Relaxed crystal structures

Pr4O4Se3 (Amm2), relaxed in PBE:
{"group": "Amm2", "cell": {"a": 8.568, "b": 4.073, "c": 13.175}, "sites": [["Pr", "2a", 0, 0, 0], ["Pr", "2b", 0.5, 0, 0.0155], ["Pr", "4c", 0.2374, 0, 0.6828], ["O", "2a", 0, 0, 0.5877], ["O", "2b", 0.5, 0, 0.6137], ["O", "4c", 0.2441, 0, 0.0871], ["Se", "2a", 0, 0, 0.3122], ["Se", "4c", 0.353, 0, 0.3547]]}

YBO2Se (Cmc21), relaxed in PBE:
{"group": "Cmc2_1", "cell": {"a": 5.646, "b": 16.699, "c": 4.205}, "sites": [["Y", "4a", 0, 0.1801, 0.98], ["Se", "4a", 0, 0.3079, 0.4878], ["B", "4a", 0, 0.0402, 0.3938], ["O", "4a", 0, 0.0313, 0.0627], ["O", "4a", 0, 0.1156, 0.4963]]}

La2CdO2Se2 (P42/nmc), relaxed in PBE:
{"group": "P4_2/nmc", "origin": 1, "cell": {"a": 4.094, "c": 18.882}, "sites": [["Cd", "2a", 0, 0, 0], ["Se", "4d", 0, 0.5, 0.0929], ["La", "4d", 0, 0.5, 0.3149], ["O", "4c", 0, 0, 0.2489]]}

La2MgO2Se2 (P42/nmc), relaxed in PBE:
{"group": "P4_2/nmc", "origin": 1, "cell": {"a": 4.064, "c": 18.768}, "sites": [["Mg", "2a", 0, 0, 0], ["Se", "4d", 0, 0.5, 0.0881], ["La", "4d", 0, 0.5, 0.3159], ["O", "4c", 0, 0, 0.2493]]}

La2SiO4Se (P2/c), relaxed in PBE:
{"group": "P2/c", "cell": {"a": 7.198, "b": 6.462, "c": 7.38, "beta": 126.98}, "sites": [["La", "2e", 0, 0.625, 0.25], ["La", "2f", 0.5, 0.8646, 0.25], ["Si", "2e", 0, 0.1301, 0.25], ["Se", "2b", 0.5, 0.5, 0], ["O", "4g", 0.2299, 0.9773, 0.362], ["O", "4g", 0.0565, 0.2805, 0.4581]]}

LiPrOSe (P4/nmm), relaxed in PBE:
{"group": "P4/nmm", "origin": 2, "cell": {"a": 4.074, "c": 9.117}, "sites": [["Pr", "2c", 0.25, 0.25, 0.1326], ["Se", "2c", 0.25, 0.25, 0.6709], ["O", "2a", 0.75, 0.25, 0], ["Li", "2b", 0.75, 0.25, 0.5]]}

Y2O2Se (P-3m1), relaxed in PBE:
{"group": "P-3m1", "cell": {"a": 3.845, "c": 6.835}, "sites": [["Y", "2d", "1/3", "2/3", 0.2913], ["O", "2d", "1/3", "2/3", 0.6258], ["Se", "1a", 0, 0, 0]]}

La4O4SeS (P2/c), relaxed in PBE:
{"group": "P2/c", "cell": {"a": 7.079, "b": 8.17, "c": 7.073, "beta": 90}, "sites": [["Se", "2e", 0, 0.1246, 0.25], ["S", "2e", 0, 0.6248, 0.25], ["La", "4g", 0.2865, 0.1276, 0.5847], ["La", "4g", 0.2825, 0.6225, 0.5819], ["O", "4g", 0.6258, 0.1264, 0.5827], ["O", "4g", 0.6262, 0.6237, 0.5841]]}

Hf2O2SeS (P21), relaxed in PBE:
{"group": "P2_1", "cell": {"a": 5.78, "b": 5.778, "c": 5.777, "beta": 90.85}, "sites": [["Hf", "2a", 0.0725, 0.066, 0.8183], ["Hf", "2a", 0.4249, 0.9176, 0.329], ["Se", "2a", 0.3419, 0.3334, 0.0897], ["S", "2a", 0.1701, 0.6618, 0.5806], ["O", "2a", 0.6571, 0.6478, 0.4049], ["O", "2a", 0.8519, 0.343, 0.9009]]}

Pr2O2Se (P-3m1), no spin, relaxed in PBE:
{"group": "P-3m1", "cell": {"a": 4.06, "c": 7.13}, "sites": [["Pr", "2d", "1/3", "2/3", 0.2879], ["O", "2d", "1/3", "2/3", 0.6258], ["Se", "1a", 0, 0, 0]]}

Nd2MgO2Se2 (P42/nmc), relaxed in PBE:
{"group": "P4_2/nmc", "origin": 1, "cell": {"a": 4.005, "c": 18.679}, "sites": [["Mg", "2a", 0, 0, 0], ["Se", "4d", 0, 0.5, 0.0898], ["Nd", "4d", 0, 0.5, 0.3146], ["O", "4c", 0, 0, 0.2494]]}

LiSmOSe (P4/nmm), relaxed in PBE:
{"group": "P4/nmm", "origin": 2, "cell": {"a": 3.992, "c": 9.028}, "sites": [["Sm", "2c", 0.25, 0.25, 0.1284], ["Se", "2c", 0.25, 0.25, 0.6756], ["O", "2a", 0.75, 0.25, 0], ["Li", "2b", 0.75, 0.25, 0.5]]}
